Relaxed structures from a DFT study of Mg at the Σ5 (001) twist grain boundary in fcc Cu

They can include metastable forms and reference structures, such as a clean host or a free molecule. Learned potentials proposed many of the starting structures, and made any amorphous part.

A periodic cell (Cu149Mg), relaxed in r2SCAN with the first 20 atoms held:
150
Lattice="5.6536 5.6536 0 -5.6536 5.6536 0 -2.8221 -0.5261 27.4167" pbc="T T T"
Cu 0.778 2.521 0.184
Cu -0.217 4.824 0.183
Cu -3.695 6.005 0.18
Cu 1.959 6.004 0.18
Cu -1.391 6.999 0.187
Cu 4.263 6.999 0.187
Cu 0.778 8.175 0.184
Cu -0.217 10.479 0.183
Cu -1.39 2.632 25.441
Cu -3.695 3.625 25.447
Cu -5.87 4.803 25.442
Cu -0.216 4.804 25.442
Cu -4.876 7.107 25.445
Cu 0.778 7.106 25.445
Cu -1.39 8.286 25.441
Cu -3.695 9.279 25.447
Cu -2.543 0.307 25.665
Cu -2.543 5.96 25.665
Cu -5.37 3.142 27.379
Cu 0.284 3.142 27.379
Cu -0.875 3.118 1.917
Cu -4.216 4.23 1.915
Cu 1.438 4.229 1.915
Cu -1.99 5.346 1.916
Cu 3.664 5.346 1.916
Cu -3.102 7.656 1.918
Cu 2.552 7.656 1.918
Cu -0.875 8.772 1.917
Cu 0.283 0.847 1.98
Cu 0.283 6.501 1.979
Cu -1.422 1.414 3.716
Cu 0.846 2.553 3.716
Cu -2.546 3.675 3.727
Cu 3.108 3.676 3.727
Cu -0.285 4.798 3.715
Cu -3.669 5.935 3.717
Cu 1.985 5.935 3.717
Cu -1.422 7.067 3.717
Cu 0.846 8.207 3.716
Cu -0.285 10.451 3.716
Cu 0.279 0.849 5.496
Cu -0.85 3.111 5.506
Cu -4.243 4.244 5.507
Cu 1.41 4.244 5.506
Cu -1.978 5.371 5.507
Cu 3.674 5.371 5.507
Cu 0.279 6.501 5.496
Cu -3.113 7.634 5.504
Cu 2.54 7.634 5.504
Cu -0.85 8.763 5.507
Cu -1.417 1.415 7.287
Cu 0.843 2.549 7.288
Cu -2.544 3.678 7.29
Cu -0.285 4.809 7.3
Cu -3.678 5.941 7.286
Cu 1.972 5.939 7.288
Cu -1.415 7.065 7.288
Cu 0.845 8.198 7.286
Cu -2.548 9.33 7.289
Cu -0.285 10.462 7.294
Cu -0.851 3.107 9.083
Cu -4.237 4.245 9.071
Cu 1.414 4.245 9.083
Cu -1.988 5.374 9.083
Cu 3.663 5.374 9.071
Cu -5.376 6.513 9.072
Cu 0.278 6.51 9.084
Cu -3.114 7.635 9.066
Cu 2.54 7.635 9.066
Cu -0.85 8.758 9.071
Cu -5.942 4.81 10.816
Cu -0.288 4.81 10.841
Cu -1.438 1.416 10.869
Cu 0.872 2.534 10.875
Cu -2.562 3.651 10.874
Cu -3.682 5.961 10.869
Cu 1.989 5.969 10.876
Cu -1.446 7.086 10.876
Cu 0.865 8.205 10.867
Cu -2.546 9.312 10.867
Cu -0.805 3.102 12.598
Cu -4.277 4.299 12.621
Cu 1.421 4.291 12.595
Cu -2 5.329 12.6
Cu 3.698 5.32 12.625
Cu -5.43 6.477 12.624
Cu 0.233 6.522 12.597
Cu -0.798 8.798 12.623
Cu -3.112 1.987 12.832
Cu -3.114 7.641 12.832
Cu -5.939 4.821 14.574
Mg -0.284 4.821 14.588
Cu -1.488 2.422 14.786
Cu 2.12 3.623 14.783
Cu -3.565 3.726 14.788
Cu 2.999 5.926 14.79
Cu -2.685 6.028 14.786
Cu -4.837 7.196 14.787
Cu 0.917 7.228 14.782
Cu -1.386 8.108 14.793
Cu -0.855 0.83 16.543
Cu -4.279 5.396 16.543
Cu 0.288 8.82 16.543
Cu -1.943 9.907 16.544
Cu -3.112 1.998 16.611
Cu 0.272 3.124 16.577
Cu -1.984 4.269 16.579
Cu 1.416 5.38 16.578
Cu -0.838 6.525 16.579
Cu -3.112 7.652 16.612
Cu -1.412 2.559 18.355
Cu -3.687 3.704 18.358
Cu 1.982 3.694 18.355
Cu -5.936 4.824 18.361
Cu -0.283 4.824 18.351
Cu 3.119 5.945 18.356
Cu -2.55 5.954 18.354
Cu -4.818 7.077 18.358
Cu 0.845 7.092 18.355
Cu -1.403 8.228 18.358
Cu -0.849 0.869 20.142
Cu -3.112 1.998 20.128
Cu 0.282 3.129 20.142
Cu -1.978 4.26 20.132
Cu -4.241 5.389 20.142
Cu 1.413 5.389 20.132
Cu -0.849 6.522 20.133
Cu -3.111 7.652 20.128
Cu -1.977 9.913 20.141
Cu -5.372 3.129 20.152
Cu -2.547 0.304 21.911
Cu -1.422 2.564 21.919
Cu -3.665 3.693 21.921
Cu -5.937 4.833 21.924
Cu -0.283 4.833 21.918
Cu -2.545 5.956 21.909
Cu -4.804 7.081 21.921
Cu 0.849 7.078 21.919
Cu -1.423 8.215 21.922
Cu -3.667 9.348 21.919
Cu -3.101 1.973 23.716
Cu -5.37 3.128 23.652
Cu 0.284 3.13 23.652
Cu -1.989 4.285 23.714
Cu -4.214 5.4 23.716
Cu 1.439 5.4 23.715
Cu -6.527 6.512 23.714
Cu -0.873 6.511 23.713
Cu -3.101 7.627 23.716
Cu -1.99 9.939 23.714

A periodic cell (Cu149Mg), relaxed in r2SCAN with the first 20 atoms held:
150
Lattice="5.6536 5.6536 0 -5.6536 5.6536 0 -2.8221 -0.5261 27.4167" pbc="T T T"
Cu 0.778 2.521 0.184
Cu -0.217 4.824 0.183
Cu -3.695 6.005 0.18
Cu 1.959 6.004 0.18
Cu -1.391 6.999 0.187
Cu 4.263 6.999 0.187
Cu 0.778 8.175 0.184
Cu -0.217 10.479 0.183
Cu -1.39 2.632 25.441
Cu -3.695 3.625 25.447
Cu -5.87 4.803 25.442
Cu -0.216 4.804 25.442
Cu -4.876 7.107 25.445
Cu 0.778 7.106 25.445
Cu -1.39 8.286 25.441
Cu -3.695 9.279 25.447
Cu -2.543 0.307 25.665
Cu -2.543 5.96 25.665
Cu -5.37 3.142 27.379
Cu 0.284 3.142 27.379
Cu -0.875 3.118 1.917
Cu -4.216 4.23 1.915
Cu 1.437 4.229 1.916
Cu -1.99 5.346 1.916
Cu 3.664 5.346 1.916
Cu -3.102 7.656 1.918
Cu 2.552 7.655 1.918
Cu -0.875 8.772 1.918
Cu 0.284 0.847 1.98
Cu 0.283 6.501 1.979
Cu -1.422 1.413 3.717
Cu 0.847 2.553 3.717
Cu -2.546 3.676 3.727
Cu 3.108 3.674 3.727
Cu -0.285 4.798 3.715
Cu -3.668 5.936 3.717
Cu 1.985 5.934 3.717
Cu -1.423 7.067 3.717
Cu 0.846 8.207 3.716
Cu -0.285 10.451 3.715
Cu 0.28 0.848 5.497
Cu -0.848 3.111 5.505
Cu -4.244 4.245 5.506
Cu 1.411 4.243 5.508
Cu -1.979 5.372 5.508
Cu 3.675 5.369 5.506
Cu 0.278 6.501 5.495
Cu -3.113 7.634 5.508
Cu 2.54 7.634 5.502
Cu -0.85 8.764 5.507
Cu -1.417 1.414 7.283
Cu 0.844 2.545 7.292
Cu -2.547 3.676 7.285
Cu -0.285 4.808 7.297
Cu -3.678 5.94 7.292
Cu 1.975 5.94 7.283
Cu -1.415 7.068 7.292
Cu 0.845 8.199 7.283
Cu -2.547 9.33 7.294
Cu -0.285 10.462 7.297
Cu -0.862 3.101 9.074
Cu -4.233 4.233 9.074
Cu 1.41 4.248 9.076
Cu -1.983 5.37 9.076
Cu 3.66 5.384 9.074
Cu -5.38 6.506 9.077
Cu 0.29 6.516 9.075
Cu -3.113 7.635 9.08
Cu 2.54 7.635 9.07
Cu -0.846 8.764 9.076
Cu -5.942 4.809 10.825
Cu -0.288 4.809 10.824
Cu -1.455 1.411 10.894
Cu 0.841 2.537 10.857
Cu -2.541 3.641 10.892
Cu -3.668 5.936 10.857
Cu 1.968 5.977 10.894
Cu -1.414 7.082 10.859
Cu 0.882 8.208 10.893
Cu -2.559 9.337 10.857
Cu -0.74 3.083 12.65
Cu -4.214 4.357 12.647
Cu 1.334 4.388 12.653
Cu -1.912 5.23 12.658
Cu 3.637 5.261 12.654
Cu -5.519 6.433 12.656
Cu 0.167 6.537 12.652
Cu -0.707 8.841 12.657
Cu -3.113 1.987 12.867
Mg -3.112 7.639 12.856
Cu -5.939 4.821 14.609
Cu -0.284 4.822 14.608
Cu -1.447 2.511 14.818
Cu -3.623 3.665 14.816
Cu 2.025 3.709 14.84
Cu -2.59 5.94 14.843
Cu 3.056 5.986 14.817
Cu -4.824 7.131 14.84
Cu 0.875 7.14 14.814
Cu -1.402 8.171 14.844
Cu -0.852 0.847 16.568
Cu -3.112 1.998 16.619
Cu 0.268 3.156 16.559
Cu -1.96 4.256 16.568
Cu -4.27 5.376 16.559
Cu 1.391 5.393 16.566
Cu -0.835 6.492 16.56
Cu -3.112 7.651 16.593
Cu 0.285 8.802 16.567
Cu -1.953 9.927 16.561
Cu 1.978 3.698 18.347
Cu -2.547 5.951 18.346
Cu -4.813 7.088 18.348
Cu -1.409 8.217 18.347
Cu -1.406 2.563 18.359
Cu -3.675 3.701 18.36
Cu -5.936 4.824 18.364
Cu -0.282 4.824 18.364
Cu 3.107 5.948 18.358
Cu 0.838 7.088 18.359
Cu -0.848 0.868 20.138
Cu -3.112 1.998 20.13
Cu -5.372 3.13 20.147
Cu 0.285 3.128 20.146
Cu -1.977 4.26 20.137
Cu -4.24 5.392 20.136
Cu 1.412 5.388 20.137
Cu -0.852 6.523 20.136
Cu -3.112 7.652 20.125
Cu -1.978 9.91 20.135
Cu -2.546 0.302 21.909
Cu -1.422 2.563 21.92
Cu -3.667 3.695 21.919
Cu -5.937 4.833 21.922
Cu -0.283 4.833 21.922
Cu -2.546 5.957 21.91
Cu -4.804 7.079 21.92
Cu 0.848 7.079 21.919
Cu -1.423 8.216 21.92
Cu -3.666 9.347 21.92
Cu -3.101 1.973 23.715
Cu -5.369 3.128 23.652
Cu 0.284 3.129 23.652
Cu -1.989 4.285 23.714
Cu -4.215 5.4 23.716
Cu 1.439 5.4 23.716
Cu -6.527 6.512 23.713
Cu -0.873 6.512 23.713
Cu -3.101 7.627 23.716
Cu -1.989 9.938 23.714

A periodic cell (Cu149Mg), relaxed in r2SCAN with the first 20 atoms held:
150
Lattice="5.6536 5.6536 0 -5.6536 5.6536 0 -2.8221 -0.5261 27.4167" pbc="T T T"
Cu 0.778 2.521 0.184
Cu -0.217 4.824 0.183
Cu -3.695 6.005 0.18
Cu 1.959 6.004 0.18
Cu -1.391 6.999 0.187
Cu 4.263 6.999 0.187
Cu 0.778 8.175 0.184
Cu -0.217 10.479 0.183
Cu -1.39 2.632 25.441
Cu -3.695 3.625 25.447
Cu -5.87 4.803 25.442
Cu -0.216 4.804 25.442
Cu -4.876 7.107 25.445
Cu 0.778 7.106 25.445
Cu -1.39 8.286 25.441
Cu -3.695 9.279 25.447
Cu -2.543 0.307 25.665
Cu -2.543 5.96 25.665
Cu -5.37 3.142 27.379
Cu 0.284 3.142 27.379
Cu -0.877 3.104 1.917
Cu -4.218 4.215 1.915
Cu 1.436 4.215 1.915
Cu -1.992 5.33 1.914
Cu 3.662 5.33 1.914
Cu -3.103 7.64 1.919
Cu 2.55 7.64 1.919
Cu -0.877 8.757 1.917
Cu 0.282 0.832 1.979
Cu 0.281 6.485 1.979
Cu -1.425 1.383 3.716
Cu 0.843 2.523 3.717
Cu -2.549 3.645 3.726
Cu 3.104 3.645 3.726
Cu -0.288 4.768 3.714
Cu -3.672 5.905 3.717
Cu 1.982 5.905 3.717
Cu -1.426 7.037 3.716
Cu 0.843 8.178 3.717
Cu -0.288 10.422 3.715
Cu 0.274 0.804 5.497
Cu -0.854 3.065 5.506
Cu -4.249 4.201 5.507
Cu 1.405 4.198 5.505
Cu -1.984 5.325 5.505
Cu 3.67 5.326 5.506
Cu 0.275 6.457 5.493
Cu -3.119 7.589 5.505
Cu 2.536 7.59 5.503
Cu -0.855 8.721 5.505
Cu -1.423 1.354 7.288
Cu 0.837 2.485 7.293
Cu -2.551 3.619 7.289
Cu -0.288 4.748 7.295
Cu -3.686 5.884 7.289
Cu 1.966 5.88 7.282
Cu -1.42 7.006 7.282
Cu 0.839 8.142 7.284
Cu -2.555 9.271 7.289
Cu -0.292 10.405 7.299
Cu -0.863 3.031 9.08
Cu -4.24 4.174 9.075
Cu 1.403 4.17 9.082
Cu -1.987 5.306 9.072
Cu 3.644 5.303 9.072
Cu -5.385 6.436 9.087
Cu 0.279 6.435 9.076
Cu -3.115 7.563 9.07
Cu 2.526 7.563 9.064
Cu -0.858 8.677 9.065
Cu -5.971 4.698 10.792
Cu -0.306 4.724 10.83
Cu -1.491 1.337 10.87
Cu 0.857 2.447 10.868
Cu -2.561 3.583 10.876
Cu -3.646 5.879 10.871
Cu 1.96 5.869 10.898
Cu -1.414 6.997 10.878
Cu 0.873 8.109 10.877
Cu -2.562 9.232 10.872
Cu -5.475 6.338 12.496
Cu -0.808 3 12.622
Cu -4.269 4.235 12.604
Cu 1.34 4.162 12.609
Cu 0.224 6.4 12.641
Cu -0.757 8.718 12.629
Cu -1.959 5.2 12.663
Cu 3.623 5.202 12.671
Cu -3.129 1.952 12.846
Cu -3.013 7.569 12.771
Cu -5.996 4.792 14.566
Cu -0.212 4.818 14.585
Mg -4.828 7.3 14.642
Cu -1.549 2.692 14.842
Cu -3.693 3.772 14.824
Cu 2.194 3.855 14.771
Cu -2.531 5.979 14.822
Cu 3.128 6.122 14.812
Cu 0.872 7.198 14.779
Cu -1.443 8.154 14.806
Cu 1.427 5.453 16.537
Cu -0.852 0.939 16.568
Cu -3.137 2.071 16.625
Cu 0.281 3.252 16.562
Cu -1.977 4.34 16.594
Cu -4.278 5.445 16.552
Cu -0.812 6.537 16.556
Cu -3.095 7.72 16.597
Cu 0.261 8.845 16.555
Cu -1.925 9.994 16.572
Cu 1.989 3.756 18.347
Cu -4.809 7.149 18.336
Cu -2.545 0.352 18.36
Cu -1.408 2.626 18.358
Cu -3.689 3.752 18.365
Cu -5.932 4.882 18.364
Cu -0.272 4.885 18.371
Cu -2.546 6.009 18.352
Cu 0.842 7.132 18.362
Cu -1.398 8.265 18.356
Cu -0.846 0.914 20.135
Cu -3.109 2.038 20.132
Cu 0.288 3.171 20.143
Cu -1.978 4.303 20.134
Cu -4.24 5.437 20.136
Cu 1.417 5.428 20.143
Cu -0.85 6.564 20.143
Cu -3.111 7.695 20.127
Cu -1.973 9.953 20.135
Cu -5.369 3.17 20.151
Cu -2.542 0.33 21.911
Cu -1.42 2.592 21.919
Cu -3.664 3.724 21.92
Cu -5.935 4.862 21.922
Cu -0.283 4.859 21.922
Cu -2.545 5.985 21.911
Cu -4.804 7.109 21.92
Cu 0.851 7.107 21.921
Cu -1.422 8.246 21.923
Cu -3.664 9.376 21.921
Cu -3.1 1.988 23.713
Cu -5.368 3.144 23.653
Cu 0.285 3.144 23.653
Cu -1.989 4.299 23.717
Cu -4.214 5.415 23.717
Cu 1.44 5.414 23.717
Cu -6.526 6.527 23.713
Cu -0.872 6.526 23.713
Cu -3.1 7.642 23.714
Cu -1.988 9.954 23.717

A periodic cell (Cu149Mg), relaxed in r2SCAN with the first 20 atoms held:
150
Lattice="5.6536 5.6536 0 -5.6536 5.6536 0 -2.8221 -0.5261 27.4167" pbc="T T T"
Cu 0.778 2.521 0.184
Cu -0.217 4.824 0.183
Cu -3.695 6.005 0.18
Cu 1.959 6.004 0.18
Cu -1.391 6.999 0.187
Cu 4.263 6.999 0.187
Cu 0.778 8.175 0.184
Cu -0.217 10.479 0.183
Cu -1.39 2.632 25.441
Cu -3.695 3.625 25.447
Cu -5.87 4.803 25.442
Cu -0.216 4.804 25.442
Cu -4.876 7.107 25.445
Cu 0.778 7.106 25.445
Cu -1.39 8.286 25.441
Cu -3.695 9.279 25.447
Cu -2.543 0.307 25.665
Cu -2.543 5.96 25.665
Cu -5.37 3.142 27.379
Cu 0.284 3.142 27.379
Cu -0.874 3.104 1.918
Cu -4.215 4.215 1.914
Cu 1.438 4.215 1.915
Cu -1.989 5.33 1.915
Cu 3.664 5.33 1.914
Cu -3.101 7.64 1.919
Cu 2.553 7.64 1.92
Cu -0.874 8.757 1.918
Cu 0.284 0.832 1.98
Cu 0.284 6.485 1.979
Cu -1.421 1.383 3.716
Cu 0.848 2.524 3.717
Cu -2.544 3.645 3.727
Cu 3.109 3.646 3.726
Cu -0.283 4.768 3.716
Cu -3.667 5.906 3.717
Cu 1.986 5.905 3.717
Cu -1.421 7.037 3.717
Cu 0.849 8.177 3.716
Cu -0.284 10.422 3.714
Cu 0.281 0.804 5.495
Cu -0.848 3.065 5.507
Cu -4.242 4.199 5.505
Cu 1.413 4.198 5.509
Cu -1.976 5.327 5.506
Cu 3.677 5.325 5.507
Cu 0.284 6.459 5.495
Cu -3.111 7.592 5.504
Cu 2.543 7.589 5.505
Cu -0.846 8.721 5.505
Cu -1.415 1.349 7.288
Cu 0.845 2.486 7.29
Cu -2.545 3.62 7.286
Cu -0.282 4.752 7.293
Cu -3.678 5.882 7.282
Cu 1.979 5.878 7.29
Cu -1.41 7.012 7.282
Cu 0.849 8.143 7.289
Cu -2.539 9.273 7.294
Cu -0.283 10.403 7.299
Cu -0.863 3.036 9.067
Cu -4.228 4.179 9.075
Cu 1.416 4.165 9.074
Cu -1.986 5.313 9.07
Cu 3.67 5.296 9.096
Cu -5.374 6.435 9.08
Cu 0.281 6.438 9.072
Cu -3.102 7.557 9.06
Cu 2.546 7.56 9.067
Cu -0.838 8.685 9.085
Cu 0.847 2.45 10.841
Cu -5.924 4.723 10.839
Cu -0.311 4.719 10.81
Cu -1.454 1.345 10.885
Cu -2.568 3.6 10.879
Cu 1.973 5.849 10.869
Cu -3.642 5.909 10.882
Cu -1.401 6.992 10.9
Cu 0.903 8.102 10.865
Cu -2.549 9.19 10.872
Cu -0.87 3.022 12.614
Cu 1.275 4.095 12.597
Cu -4.271 4.294 12.633
Cu 0.3 6.321 12.628
Cu -5.363 6.468 12.619
Cu -1.957 5.245 12.66
Cu -0.628 8.589 12.668
Mg 3.651 5.139 12.799
Cu -3.171 2 12.875
Cu -3.036 7.628 12.857
Cu -0.299 4.839 14.595
Cu -5.84 4.875 14.669
Cu -1.436 2.554 14.835
Cu -3.579 3.727 14.809
Cu 2.024 3.79 14.816
Cu -2.594 6.043 14.8
Cu -4.779 7.239 14.777
Cu 0.804 7.236 14.769
Cu -1.481 8.278 14.829
Cu 3.014 6.103 14.944
Cu -0.86 6.572 16.539
Cu -0.814 0.91 16.564
Cu -3.138 2.091 16.642
Cu 0.273 3.206 16.558
Cu -1.949 4.332 16.559
Cu -4.236 5.445 16.557
Cu 1.342 5.452 16.566
Cu -3.126 7.717 16.605
Cu 0.271 8.864 16.561
Cu -1.965 9.993 16.567
Cu -2.553 0.352 18.342
Cu -1.416 8.273 18.349
Cu -1.406 2.616 18.354
Cu -3.68 3.763 18.365
Cu 1.969 3.755 18.351
Cu -5.935 4.878 18.359
Cu -0.293 4.878 18.366
Cu -2.542 6.006 18.354
Cu -4.809 7.138 18.358
Cu 0.822 7.14 18.358
Cu -0.854 0.908 20.134
Cu -3.116 2.038 20.125
Cu -5.377 3.171 20.147
Cu 0.281 3.169 20.147
Cu -1.98 4.299 20.139
Cu -4.243 5.434 20.141
Cu 1.409 5.431 20.135
Cu -0.855 6.565 20.142
Cu -3.113 7.695 20.13
Cu -1.982 9.956 20.131
Cu -2.548 0.33 21.908
Cu -1.425 2.59 21.92
Cu -3.669 3.721 21.92
Cu -5.94 4.861 21.922
Cu -0.285 4.86 21.923
Cu -2.547 5.984 21.912
Cu -4.808 7.108 21.92
Cu 0.847 7.107 21.919
Cu -1.425 8.247 21.921
Cu -3.668 9.377 21.919
Cu -3.102 1.988 23.713
Cu -5.371 3.144 23.652
Cu 0.283 3.144 23.652
Cu -1.991 4.299 23.716
Cu -4.216 5.414 23.716
Cu 1.438 5.414 23.716
Cu -6.528 6.526 23.713
Cu -0.874 6.526 23.713
Cu -3.102 7.642 23.714
Cu -1.991 9.954 23.717

A periodic cell (Cu149Mg), relaxed in r2SCAN with the first 20 atoms held:
150
Lattice="5.6536 5.6536 0 -5.6536 5.6536 0 -2.8221 -0.5261 27.4167" pbc="T T T"
Cu 0.778 2.521 0.184
Cu -0.217 4.824 0.183
Cu -3.695 6.005 0.18
Cu 1.959 6.004 0.18
Cu -1.391 6.999 0.187
Cu 4.263 6.999 0.187
Cu 0.778 8.175 0.184
Cu -0.217 10.479 0.183
Cu -1.39 2.632 25.441
Cu -3.695 3.625 25.447
Cu -5.87 4.803 25.442
Cu -0.216 4.804 25.442
Cu -4.876 7.107 25.445
Cu 0.778 7.106 25.445
Cu -1.39 8.286 25.441
Cu -3.695 9.279 25.447
Cu -2.543 0.307 25.665
Cu -2.543 5.96 25.665
Cu -5.37 3.142 27.379
Cu 0.284 3.142 27.379
Cu -0.89 3.118 1.916
Cu -4.231 4.229 1.917
Cu 1.422 4.229 1.917
Cu -2.004 5.344 1.915
Cu 3.649 5.344 1.915
Cu -3.117 7.655 1.918
Cu 2.537 7.655 1.918
Cu -0.89 8.771 1.915
Cu 0.268 0.846 1.979
Cu 0.268 6.499 1.98
Cu -1.452 1.412 3.716
Cu 0.816 2.55 3.717
Cu -2.574 3.673 3.726
Cu 3.079 3.672 3.725
Cu -0.315 4.795 3.716
Cu -3.697 5.934 3.717
Cu 1.956 5.933 3.718
Cu -1.451 7.065 3.716
Cu 0.817 8.205 3.716
Cu -0.315 10.45 3.715
Cu 0.235 0.845 5.496
Cu -0.894 3.106 5.508
Cu -4.287 4.242 5.505
Cu 1.368 4.238 5.506
Cu -2.023 5.367 5.507
Cu 3.632 5.366 5.506
Cu 0.237 6.499 5.495
Cu -3.157 7.631 5.505
Cu 2.499 7.632 5.504
Cu -0.893 8.762 5.504
Cu -1.473 1.405 7.291
Cu 0.784 2.54 7.29
Cu -2.606 3.675 7.292
Cu 3.052 3.671 7.292
Cu -0.34 4.804 7.293
Cu -3.743 5.938 7.288
Cu 1.92 5.933 7.281
Cu -1.471 7.064 7.284
Cu 0.788 8.198 7.282
Cu -0.343 10.459 7.299
Cu -0.928 3.104 9.073
Cu -4.313 4.242 9.079
Cu 1.344 4.24 9.07
Cu -2.057 5.385 9.066
Cu 3.592 5.36 9.085
Cu -5.453 6.504 9.097
Cu 0.219 6.506 9.071
Cu -3.187 7.628 9.067
Cu 2.464 7.622 9.06
Cu -0.914 8.747 9.075
Cu -2.644 3.675 10.84
Cu -6.027 4.79 10.84
Cu -0.377 4.832 10.809
Cu -1.559 1.417 10.875
Cu 0.755 2.548 10.868
Cu 1.898 5.921 10.9
Cu -3.751 5.975 10.884
Cu -1.496 7.09 10.881
Cu 0.815 8.162 10.88
Cu -2.646 9.273 10.865
Cu -1.001 3.246 12.597
Cu -4.283 4.23 12.615
Cu 1.222 4.222 12.626
Cu -2.077 5.392 12.616
Cu -0.799 8.789 12.636
Cu 3.492 5.148 12.673
Cu 0.151 6.475 12.657
Mg -5.608 6.523 12.798
Cu -3.126 1.908 12.856
Cu -3.098 7.697 12.877
Cu -0.269 4.834 14.593
Cu -5.888 4.718 14.669
Cu -1.321 2.513 14.818
Cu -3.522 3.665 14.777
Cu 2.127 3.735 14.771
Cu -2.555 5.975 14.833
Cu 3.169 6.017 14.829
Cu 0.931 7.136 14.797
Cu -1.387 8.121 14.813
Cu -4.66 7.181 14.944
Cu 1.462 5.4 16.538
Cu -0.768 0.85 16.567
Cu -3.046 2.011 16.604
Cu 0.343 3.197 16.567
Cu -1.903 4.267 16.558
Cu -4.2 5.353 16.563
Cu -0.776 6.488 16.558
Cu -3.019 7.676 16.643
Cu 0.337 8.774 16.558
Cu -1.899 9.922 16.564
Cu -2.491 0.303 18.347
Cu -4.758 7.093 18.344
Cu -1.352 2.572 18.35
Cu -3.627 3.694 18.358
Cu 2.029 3.716 18.359
Cu -5.883 4.822 18.36
Cu -0.23 4.834 18.366
Cu -2.494 5.947 18.353
Cu 0.896 7.083 18.355
Cu -1.344 8.22 18.365
Cu -3.069 1.998 20.13
Cu 0.324 3.132 20.145
Cu -1.938 4.26 20.137
Cu -4.202 5.393 20.134
Cu 1.454 5.394 20.141
Cu -6.461 6.526 20.132
Cu -0.81 6.524 20.14
Cu -3.072 7.655 20.125
Cu -1.936 9.917 20.137
Cu -5.327 3.13 20.152
Cu -2.516 0.304 21.911
Cu -1.394 2.563 21.919
Cu -3.638 3.696 21.922
Cu -5.908 4.835 21.921
Cu -0.256 4.834 21.923
Cu -2.52 5.959 21.909
Cu -4.777 7.082 21.918
Cu 0.877 7.081 21.922
Cu -1.396 8.219 21.92
Cu -3.639 9.349 21.921
Cu -3.086 1.974 23.716
Cu -5.355 3.13 23.652
Cu 0.298 3.129 23.652
Cu -1.975 4.286 23.714
Cu -4.2 5.402 23.718
Cu 1.454 5.401 23.718
Cu -6.512 6.513 23.712
Cu -0.859 6.513 23.712
Cu -3.087 7.628 23.716
Cu -1.975 9.939 23.714
